Relaxed structures: GaAs0.9375P0.0625/In0.125Ga0.875As0.9375P0.0625 on GaAs(001)

Each layer is strained to the substrate's lattice, and an alloy is one quasirandom cell.

A superlattice of the two layers (As46Ga45In3P2), relaxed in r2SCAN:
96
Lattice="7.9917 0 0 0 7.9917 0 0 0 34.0673" pbc="T T T"
Ga 0.02 4.026 0.68
Ga 3.976 4.019 0.689
Ga 0.019 7.966 0.687
Ga 3.976 7.97 0.692
As 1.995 4.022 2.118
As 5.997 4.001 2.076
As 1.995 7.966 2.121
As 5.996 7.988 2.079
Ga 1.992 1.999 3.501
Ga 5.999 1.999 3.493
Ga 1.997 5.993 3.545
Ga 5.995 5.994 3.497
As 3.998 1.999 4.903
As 7.989 1.998 4.927
As 4.007 5.994 4.922
As 7.98 5.994 4.927
Ga 3.999 0.005 6.321
Ga 3.999 3.992 6.321
Ga 7.988 4.003 6.34
Ga 7.988 7.985 6.34
As 2.008 4.004 7.737
As 5.984 4.003 7.742
As 2.008 7.984 7.738
As 5.984 7.985 7.744
Ga 2.002 1.999 9.132
Ga 5.99 1.999 9.132
Ga 2.046 5.993 9.169
Ga 5.946 5.993 9.169
As 3.998 1.999 10.539
As 7.99 2 10.532
As -0.001 5.992 10.533
P 3.997 5.993 10.539
Ga 7.989 0 11.934
Ga 4 4.04 11.906
Ga 7.989 3.996 11.943
Ga 3.999 7.947 11.902
As 2.004 0.001 13.319
As 2.007 3.995 13.327
As 5.986 4.003 13.344
As 5.988 7.984 13.336
Ga 2.007 1.993 14.742
Ga 5.986 1.994 14.749
Ga 1.996 5.998 14.716
Ga 5.998 5.998 14.76
As 0.026 5.996 16.146
As 3.973 6.004 16.132
As 0.005 1.994 16.163
As 3.993 1.986 16.17
Ga 3.977 4.014 17.534
Ga 0.025 4.009 17.567
Ga 0.024 7.977 17.578
Ga 3.977 7.971 17.581
As 5.978 4.085 18.905
As 5.996 7.896 18.947
As 2 0 19.04
As 2.022 3.997 18.999
Ga 2.024 2.017 20.443
In 5.971 2.013 20.433
Ga 2.011 5.975 20.446
Ga 5.978 5.97 20.433
As 7.987 5.9 21.829
As 0.093 2.091 21.892
As 3.997 5.991 21.898
As 3.909 1.994 21.984
Ga 0.014 4.001 23.366
Ga 3.982 4.01 23.355
In 0.01 7.981 23.369
Ga 3.98 7.972 23.363
As 2.007 4.002 24.795
As 5.985 3.987 24.775
As 2.095 0 24.884
As 5.893 0.008 24.863
Ga 2.017 5.975 26.217
Ga 5.971 5.973 26.217
Ga 2.06 2.02 26.257
Ga 5.929 2.017 26.256
As 0 2.002 27.613
As 0.012 5.991 27.593
As 3.981 5.969 27.636
P 3.994 2.021 27.652
Ga 3.98 0.032 28.983
Ga 0.016 4.007 29.02
Ga 3.979 3.962 29.025
Ga 0.016 7.982 29.012
As 2.005 0.012 30.449
As 5.994 4.073 30.386
As 5.986 7.915 30.366
As 1.996 3.985 30.467
Ga 1.995 1.995 31.897
In 5.998 1.993 31.902
Ga 2.005 5.999 31.868
Ga 5.986 5.999 31.863
As 0 6 33.286
As 3.995 5.996 33.301
As 0.095 1.995 33.404
As 3.901 1.997 33.4
